Relaxed structures from a DFT study of a free-standing (010) film of 10 cation layers cut from β (C2/m) Ga2O3; indexed on a 12.2 × 3.0 × 5.8 Å cell, at -2% biaxial strain, bare

They can include metastable forms, forms that only their symmetry keeps from distorting, and reference structures, such as a clean host or a free molecule. Many lattices were held, and may come from another functional. Learned potentials proposed many of the starting structures, and made any amorphous part.

A bulk crystal (Ga2O3), relaxed in r2SCAN+rVV10 with the lattice of the film's plane held:
{"group": "C2/m", "cell": {"a": 12.001, "b": 3.081, "c": 5.697, "beta": 103.77}, "sites": [["Ga", "4i", 0.0895, 0, 0.7944], ["Ga", "4i", 0.1602, 0.5, 0.3121], ["O", "4i", 0.0035, 0.5, 0.7468], ["O", "4i", 0.1687, 0, 0.1093], ["O", "4i", 0.1717, 0, 0.5588]]}

A film (40 Ga and 60 O atoms), relaxed in r2SCAN+rVV10:
100
Lattice="5.6968 0 0 2.8396 11.6564 0 0 0 31.1" pbc="T T F"
O 4.005 3.725 6.997
O 3.275 0.879 7.467
Ga 4.499 2.166 7.714
Ga 3.795 4.94 8.254
O 6.079 1.961 8.465
O 2.614 6.256 8.513
O 5.481 6.011 8.581
O 6.183 9.571 8.681
Ga 5.762 11.42 8.777
Ga 5.69 7.79 8.965
O 1.546 0.015 10.02
O 4.229 4.065 9.977
Ga 1.093 1.944 10.12
Ga 5.883 4.907 10.075
O 7.135 11.599 10.119
O 1.6 3.8 10.202
Ga 2.905 6.884 10.162
O 4.372 7.986 10.294
O 7.019 7.851 10.359
Ga 7.182 9.76 10.414
Ga 3.013 3.956 11.536
Ga 4.22 0.993 11.65
O 2.701 2.01 11.61
Ga 4.29 10.722 11.604
O 5.789 1.911 11.709
O 5.753 5.839 11.687
O 2.865 5.875 11.695
Ga 5.551 7.715 11.849
O 2.761 9.742 11.775
O 5.828 9.687 11.808
O 1.477 0.002 13.197
Ga 1.334 1.902 13.225
O 1.582 3.824 13.218
O 4.124 3.872 13.162
Ga 5.703 4.771 13.199
O 4.249 0.063 13.251
Ga 2.821 6.833 13.256
O 4.373 7.793 13.319
O 6.973 7.855 13.285
Ga 7.243 9.826 13.319
Ga 2.96 3.949 14.736
Ga 4.305 10.67 14.746
Ga 4.295 1.078 14.791
O 2.711 2.014 14.764
O 5.868 1.982 14.795
O 2.803 5.846 14.797
O 5.72 5.768 14.76
Ga 5.597 7.679 14.805
O 2.743 9.734 14.795
O 5.857 9.668 14.801
O 4.277 0.074 16.34
O 1.589 3.826 16.335
O 4.129 3.858 16.305
Ga 5.702 4.761 16.308
O 4.397 7.765 16.305
O 6.98 7.831 16.298
Ga 7.24 9.819 16.295
O 4.337 11.651 16.302
Ga 1.341 1.891 16.364
Ga 2.836 6.829 16.352
O 5.749 5.778 17.848
Ga 5.594 7.672 17.78
O 5.863 9.643 17.815
O 2.767 9.705 17.781
Ga 4.318 10.667 17.844
Ga 4.293 1.069 17.902
O 2.718 2.016 17.882
O 5.873 1.967 17.938
Ga 2.965 3.939 17.874
O 2.823 5.84 17.901
O 4.379 7.754 19.324
O 7.008 7.81 19.291
Ga 7.284 9.782 19.251
O 4.244 0.001 19.413
O 4.209 3.929 19.389
Ga 5.777 4.848 19.449
O 4.276 11.623 19.406
O 1.599 3.83 19.49
Ga 2.848 6.777 19.494
Ga 1.285 1.885 19.565
Ga 5.653 7.736 20.687
O 5.818 9.644 20.743
O 2.771 9.51 20.804
O 2.7 2.039 20.897
Ga 4.237 10.614 20.938
Ga 4.113 0.931 21.027
Ga 3.208 3.895 20.977
O 5.704 5.897 20.981
O 5.767 1.774 21.123
O 2.757 5.825 21.077
Ga 7.151 9.703 22.134
Ga 7.08 6.075 22.321
O 6.656 7.923 22.419
O 7.357 11.482 22.519
O 3.92 3.881 22.631
O 4.527 11.241 22.587
Ga 0.504 0.898 22.847
Ga 5.5 3.673 23.384
O 6.728 4.957 23.629
O 5.99 2.114 24.103

A film (40 Ga and 60 O atoms), relaxed in r2SCAN+rVV10:
100
Lattice="5.6968 0 0 2.8396 11.6564 0 0 0 30.9" pbc="T T F"
O 5.013 8.225 7.025
O 5.15 11.103 7.101
Ga 4.102 9.69 7.453
O 2.481 9.699 8.161
O 3.106 5.648 8.344
O 6.016 5.551 8.395
Ga 5.507 7.26 8.412
Ga 2.8 0.352 8.521
O 2.328 2.163 8.487
Ga 2.802 3.943 8.758
Ga 2.76 6.757 9.744
O 4.165 0.022 9.771
O 6.938 7.87 9.801
Ga 7.501 9.772 9.833
O 1.428 0.078 9.875
Ga 5.59 4.8 9.947
O 4.343 7.736 9.885
O 4.149 3.679 10.091
Ga 1.347 1.926 10.204
O 1.479 3.827 10.19
Ga 4.241 0.974 11.379
O 2.786 5.873 11.423
Ga 5.546 7.733 11.407
O 5.883 9.668 11.378
O 2.771 9.76 11.432
Ga 4.349 10.681 11.395
O 5.665 5.822 11.492
O 5.781 1.917 11.576
O 2.703 1.986 11.596
Ga 2.96 3.979 11.624
O 4.234 0.033 12.978
Ga 5.705 4.82 13.026
Ga 2.838 6.883 12.96
O 4.396 7.827 12.975
O 6.961 7.855 12.952
Ga 7.228 9.795 12.95
O 4.304 11.611 12.996
Ga 1.306 1.851 13.123
O 1.561 3.821 13.076
O 4.144 3.884 13.101
Ga 4.253 1.032 14.535
O 2.804 5.887 14.526
Ga 5.579 7.708 14.497
O 2.698 9.705 14.499
O 5.845 9.66 14.52
Ga 4.269 10.614 14.533
O 2.688 2.007 14.592
O 5.82 1.954 14.619
Ga 2.937 3.974 14.615
O 5.725 5.808 14.569
O 4.383 7.792 16.032
O 6.956 7.84 16.048
Ga 7.221 9.804 16.018
O 4.244 0.053 16.099
O 1.561 3.833 16.123
O 4.115 3.883 16.133
Ga 5.684 4.792 16.107
Ga 2.821 6.856 16.092
O 4.303 11.629 16.073
Ga 1.315 1.875 16.171
Ga 5.569 7.692 17.521
O 2.739 9.703 17.53
O 5.728 5.804 17.637
O 5.841 9.649 17.573
Ga 4.291 10.657 17.621
Ga 4.264 1.061 17.653
O 2.694 2.021 17.661
O 5.841 1.965 17.719
Ga 2.936 3.955 17.682
O 2.802 5.862 17.65
Ga 7.26 9.787 19
O 4.354 7.773 19.078
O 6.983 7.823 19.055
O 4.216 0.007 19.174
O 4.184 3.946 19.179
Ga 5.751 4.866 19.231
Ga 2.825 6.794 19.247
O 4.249 11.631 19.175
Ga 1.258 1.893 19.344
O 1.569 3.841 19.253
Ga 5.627 7.752 20.442
O 5.788 9.658 20.506
O 2.74 9.523 20.564
O 2.676 2.059 20.675
Ga 4.207 10.623 20.709
Ga 4.085 0.942 20.784
Ga 3.19 3.915 20.77
O 2.723 5.838 20.834
O 5.669 5.917 20.757
O 5.738 1.788 20.892
Ga 7.121 9.718 21.892
Ga 7.053 6.099 22.088
O 6.628 7.941 22.183
O 7.325 11.497 22.281
O 3.902 3.912 22.421
O 4.493 11.252 22.357
Ga 0.47 0.909 22.617
Ga 5.486 3.69 23.163
O 6.721 4.969 23.392
O 5.967 2.125 23.875

A film (40 Ga and 60 O atoms), relaxed in r2SCAN+rVV10:
100
Lattice="5.6968 0 0 2.8396 11.6564 0 0 0 29.6" pbc="T T F"
O 4.002 3.708 6.985
O 3.252 0.864 7.468
Ga 4.483 2.145 7.704
Ga 3.789 4.925 8.24
O 6.067 1.927 8.447
O 2.604 6.237 8.501
O 5.47 5.998 8.576
O 6.171 9.554 8.68
Ga 5.746 11.399 8.776
Ga 5.677 7.776 8.968
O 4.217 4.046 9.966
O 4.373 11.65 10.024
Ga 1.073 1.92 10.104
Ga 5.87 4.892 10.068
Ga 2.894 6.866 10.149
O 7.123 11.579 10.115
O 1.582 3.777 10.193
O 4.359 7.969 10.296
O 7.01 7.834 10.356
Ga 7.17 9.742 10.417
Ga 3 3.936 11.522
Ga 4.203 0.969 11.645
O 2.685 1.99 11.606
Ga 4.276 10.697 11.61
O 5.77 1.89 11.692
O 5.739 5.826 11.678
O 2.851 5.855 11.68
O 2.745 9.721 11.782
O 5.814 9.668 11.807
Ga 5.537 7.702 11.859
O 4.109 3.858 13.15
O 4.229 0.036 13.244
Ga 1.316 1.879 13.197
O 1.564 3.805 13.208
Ga 5.688 4.76 13.188
Ga 2.808 6.824 13.234
O 4.296 11.632 13.205
O 4.359 7.784 13.329
O 6.958 7.84 13.288
Ga 7.228 9.802 13.333
Ga 2.944 3.939 14.719
O 5.705 5.766 14.742
Ga 4.27 1.045 14.784
O 2.691 1.991 14.752
O 5.838 1.957 14.754
O 2.792 5.84 14.774
Ga 5.577 7.677 14.836
O 2.719 9.71 14.818
O 5.84 9.654 14.81
Ga 4.282 10.643 14.762
O 4.242 0.043 16.334
Ga 1.315 1.867 16.289
O 1.576 3.807 16.301
O 4.118 3.847 16.281
Ga 5.693 4.754 16.278
Ga 2.828 6.855 16.303
O 4.397 7.771 16.348
O 6.957 7.826 16.323
Ga 7.217 9.79 16.335
O 4.3 11.619 16.325
O 5.819 1.977 17.826
Ga 2.958 3.948 17.844
O 2.79 5.843 17.829
O 5.731 5.773 17.812
O 2.718 9.67 17.845
Ga 4.266 1.025 17.897
O 2.696 2.002 17.852
Ga 5.575 7.673 17.889
O 5.835 9.633 17.865
Ga 4.271 10.626 17.882
Ga 1.31 1.877 19.331
Ga 7.222 9.758 19.347
O 4.252 0.009 19.426
O 1.569 3.831 19.417
O 4.099 3.956 19.41
Ga 5.7 4.814 19.365
Ga 2.828 6.802 19.38
O 4.428 7.664 19.437
O 6.964 7.797 19.419
O 4.28 11.627 19.419
O 2.736 1.997 20.856
O 5.765 2.008 20.854
O 2.767 9.624 20.861
O 5.794 9.626 20.863
Ga 2.954 3.969 21.017
O 5.781 5.727 20.988
O 2.74 5.891 20.998
Ga 5.576 7.65 21.043
Ga 4.264 10.684 21.042
Ga 4.27 0.95 21.051
Ga 1.384 1.75 22.213
Ga 5.637 4.379 22.23
Ga 2.892 7.231 22.244
Ga 7.149 9.878 22.218
O 4.017 3.858 22.544
O 1.425 0.009 22.564
O 1.481 3.564 22.615
O 4.508 7.754 22.566
O 7.047 8.058 22.609
O 7.098 11.619 22.57

A film (40 Ga and 60 O atoms), relaxed in r2SCAN+rVV10:
100
Lattice="5.6968 0 0 2.8396 11.6564 0 0 0 28.1" pbc="T T F"
O 5.945 1.939 7.038
O 2.786 2.24 6.99
O 2.838 5.799 7.026
O 5.701 5.85 7.026
O 5.754 9.408 6.988
O 2.594 9.71 7.038
Ga 4.328 1.416 7.358
Ga 2.886 4.059 7.383
Ga 5.654 7.59 7.382
Ga 4.211 10.229 7.361
Ga 5.696 4.864 8.544
Ga 2.844 6.786 8.544
O 4.177 0.077 8.605
Ga 1.314 1.836 8.563
Ga 7.225 9.812 8.563
O 4.361 11.57 8.606
O 1.53 3.81 8.735
O 4.2 3.805 8.74
O 4.339 7.846 8.739
O 7.009 7.839 8.736
Ga 4.262 0.99 10.225
O 5.863 1.851 10.169
O 2.699 1.979 10.179
O 2.827 5.843 10.167
O 5.712 5.808 10.167
O 5.84 9.671 10.179
O 2.676 9.799 10.17
Ga 4.276 10.659 10.227
Ga 2.957 3.936 10.261
Ga 5.581 7.714 10.261
Ga 1.31 1.859 11.725
O 1.57 3.811 11.737
Ga 5.7 4.796 11.695
Ga 2.839 6.856 11.695
O 6.968 7.84 11.738
Ga 7.228 9.792 11.726
O 4.229 0.032 11.778
O 4.147 3.841 11.764
O 4.392 7.81 11.764
O 4.311 11.619 11.778
Ga 4.264 1.045 13.311
O 2.69 2.002 13.284
O 5.835 1.959 13.275
Ga 2.953 3.957 13.295
O 5.725 5.787 13.251
O 2.814 5.865 13.251
Ga 5.586 7.695 13.295
O 5.848 9.65 13.285
O 2.703 9.693 13.275
Ga 4.274 10.607 13.312
O 4.243 0.037 14.849
Ga 1.318 1.867 14.804
O 1.58 3.822 14.815
O 4.132 3.865 14.824
Ga 5.702 4.779 14.788
Ga 2.836 6.873 14.788
O 4.407 7.787 14.825
O 6.958 7.83 14.815
Ga 7.221 9.786 14.805
O 4.296 11.615 14.849
O 5.821 1.983 16.335
O 5.74 5.791 16.321
O 2.8 5.861 16.322
O 2.719 9.67 16.335
Ga 4.268 1.028 16.405
O 2.701 2.012 16.361
Ga 2.961 3.964 16.374
Ga 5.578 7.688 16.374
O 5.839 9.64 16.362
Ga 4.272 10.624 16.405
Ga 1.314 1.887 17.839
Ga 7.226 9.765 17.839
O 4.257 0.015 17.933
O 1.573 3.844 17.921
O 4.105 3.972 17.93
Ga 5.706 4.832 17.873
Ga 2.835 6.819 17.875
O 4.435 7.68 17.931
O 6.968 7.808 17.921
O 4.284 11.637 17.933
O 2.742 2.012 19.364
O 5.769 2.018 19.36
O 2.773 9.634 19.359
O 5.799 9.639 19.364
Ga 2.958 3.986 19.537
O 5.792 5.744 19.494
O 2.75 5.907 19.496
Ga 5.584 7.665 19.536
Ga 4.273 0.959 19.556
Ga 4.268 10.693 19.555
Ga 1.386 1.763 20.717
Ga 5.642 4.404 20.74
Ga 2.901 7.246 20.742
Ga 7.155 9.888 20.717
O 1.435 0.024 21.074
O 1.487 3.581 21.112
O 4.025 3.883 21.062
O 4.519 7.768 21.062
O 7.056 8.07 21.111
O 7.109 11.628 21.074

A film (40 Ga and 60 O atoms), relaxed in r2SCAN+rVV10:
100
Lattice="5.6968 0 0 2.8396 11.6564 0 0 0 29.2" pbc="T T F"
O 6.39 11.364 7.011
O 4.766 8.896 7.353
Ga 5.051 10.577 7.846
Ga 4.233 1.025 8.034
O 5.729 1.965 8.073
O 3.479 5.678 8.116
O 2.787 2.194 8.222
Ga 5.551 7.644 8.373
Ga 3.089 3.971 8.535
O 6.45 6.064 8.517
O 7.275 8.342 9.071
Ga 1.258 1.838 9.418
Ga 2.702 6.796 9.36
O 4.308 11.402 9.381
Ga 5.767 4.901 9.732
O 7.071 11.639 9.709
O 1.595 3.809 9.807
O 4.357 7.754 9.832
O 4.318 3.823 9.971
Ga 7.329 9.867 10.019
O 6.012 1.704 11.133
O 2.733 5.941 11.115
Ga 4.335 10.721 11.121
Ga 4.327 1.064 11.232
O 5.847 9.6 11.249
O 2.783 2.004 11.312
Ga 2.939 3.983 11.322
O 5.727 5.871 11.345
Ga 5.326 7.707 11.441
O 2.818 9.704 11.404
Ga 1.399 1.83 12.734
Ga 2.72 6.829 12.722
O 4.288 0.025 12.79
O 1.553 3.815 12.797
O 4.116 3.908 12.85
Ga 5.691 4.803 12.832
O 6.885 7.863 12.824
O 4.389 11.578 12.757
Ga 7.237 9.789 12.908
O 4.266 7.802 12.953
Ga 4.285 1.032 14.337
O 5.871 1.922 14.279
O 2.712 1.996 14.344
O 2.751 5.865 14.307
Ga 4.271 10.633 14.328
Ga 2.933 3.959 14.369
O 5.698 5.798 14.379
Ga 5.548 7.698 14.42
O 2.707 9.71 14.406
O 5.837 9.658 14.378
Ga 1.315 1.86 15.846
Ga 2.812 6.87 15.846
O 4.24 0.051 15.902
O 1.564 3.811 15.879
O 4.116 3.863 15.9
Ga 5.689 4.771 15.898
O 4.378 7.789 15.938
O 6.941 7.841 15.907
Ga 7.206 9.799 15.917
O 4.297 11.615 15.891
O 2.689 2.014 17.431
O 5.817 1.982 17.386
Ga 2.947 3.961 17.449
O 5.728 5.792 17.42
O 2.782 5.858 17.385
O 5.826 9.648 17.444
O 2.708 9.683 17.427
Ga 4.259 1.037 17.462
Ga 5.564 7.69 17.472
Ga 4.26 10.637 17.456
Ga 1.301 1.887 18.901
Ga 2.817 6.817 18.939
Ga 7.213 9.775 18.926
O 4.243 0.027 18.997
O 1.557 3.844 18.994
O 4.089 3.972 19.008
Ga 5.69 4.831 18.97
O 4.415 7.68 19.02
O 6.954 7.814 19
O 4.271 11.64 18.994
O 2.725 2.016 20.437
O 5.755 2.021 20.424
O 2.755 9.642 20.441
O 5.782 9.646 20.44
Ga 4.258 0.966 20.621
Ga 2.938 3.987 20.612
O 5.774 5.748 20.586
O 2.73 5.909 20.563
Ga 5.565 7.671 20.625
Ga 4.251 10.701 20.619
Ga 1.369 1.765 21.785
Ga 5.62 4.408 21.832
Ga 2.877 7.253 21.805
Ga 7.135 9.899 21.796
O 1.412 0.025 22.142
O 4.001 3.885 22.141
O 4.492 7.771 22.145
O 7.086 11.64 22.145
O 1.466 3.581 22.189
O 7.032 8.077 22.181

A film (40 Ga and 60 O atoms), relaxed in r2SCAN+rVV10:
100
Lattice="5.6968 0 0 2.8396 11.6564 0 0 0 28.7" pbc="T T F"
O 5.958 1.944 7.035
O 2.799 2.239 6.981
O 2.852 5.797 7.022
O 5.715 5.852 7.006
O 5.77 9.411 6.98
O 2.609 9.718 7.026
Ga 4.342 1.418 7.355
Ga 2.896 4.057 7.374
Ga 5.671 7.592 7.368
Ga 4.228 10.234 7.352
Ga 5.707 4.862 8.522
Ga 2.86 6.783 8.542
O 4.194 0.079 8.601
Ga 1.33 1.836 8.56
Ga 7.242 9.814 8.554
O 4.379 11.572 8.6
O 1.542 3.811 8.728
O 4.213 3.805 8.732
O 4.355 7.844 8.725
O 7.026 7.839 8.722
O 5.727 5.806 10.145
Ga 4.279 0.992 10.221
O 5.879 1.853 10.167
O 2.714 1.979 10.171
O 2.842 5.843 10.167
Ga 5.598 7.713 10.244
O 5.859 9.67 10.168
O 2.695 9.799 10.158
Ga 4.295 10.659 10.22
Ga 2.97 3.936 10.254
Ga 1.328 1.854 11.723
O 1.585 3.807 11.732
Ga 5.714 4.788 11.667
Ga 2.858 6.851 11.7
O 4.409 7.81 11.747
O 6.988 7.838 11.724
Ga 7.249 9.792 11.712
O 4.248 0.033 11.772
O 4.159 3.84 11.76
O 4.332 11.615 11.774
O 5.743 5.788 13.217
Ga 4.285 1.041 13.31
O 2.711 1.998 13.279
O 5.857 1.951 13.276
Ga 2.962 3.952 13.295
O 2.831 5.862 13.259
Ga 5.612 7.695 13.267
O 5.877 9.646 13.272
O 2.73 9.69 13.258
Ga 4.301 10.6 13.308
Ga 5.708 4.778 14.748
O 4.277 0.028 14.844
Ga 1.343 1.85 14.806
O 1.583 3.811 14.809
O 4.133 3.872 14.833
Ga 2.862 6.861 14.806
O 4.425 7.794 14.792
O 6.989 7.833 14.802
Ga 7.263 9.786 14.792
O 4.341 11.603 14.848
O 5.852 1.928 16.343
O 5.728 5.795 16.275
Ga 5.605 7.695 16.316
O 2.799 9.693 16.307
Ga 4.293 0.994 16.419
O 2.732 1.977 16.357
Ga 2.94 3.96 16.381
O 2.786 5.88 16.356
O 5.913 9.64 16.365
Ga 4.361 10.633 16.42
O 1.582 3.794 17.842
Ga 5.701 4.703 17.76
Ga 7.396 9.779 17.834
Ga 1.355 1.852 17.855
O 4.05 4.014 17.943
Ga 2.836 6.819 17.926
O 4.41 7.759 17.855
O 7.008 7.889 17.911
O 4.357 11.59 17.991
O 7.086 11.632 17.963
O 5.976 5.786 19.192
O 5.724 2.004 19.271
Ga 5.596 7.608 19.322
O 2.728 2.066 19.419
O 2.854 9.64 19.403
Ga 4.242 0.966 19.588
Ga 2.96 4.051 19.616
O 2.845 6.047 19.602
O 5.768 9.46 19.728
Ga 4.355 10.746 19.68
Ga 1.256 1.967 20.693
Ga 5.601 4.973 20.806
Ga 7.316 9.837 20.847
O 1.398 3.828 20.952
O 4.141 4.008 21.035
Ga 3.237 7.178 21.02
O 1.322 0.209 21.095
O 7 11.582 21.053
O 5.03 6.968 21.15
O 2.056 8.286 21.72
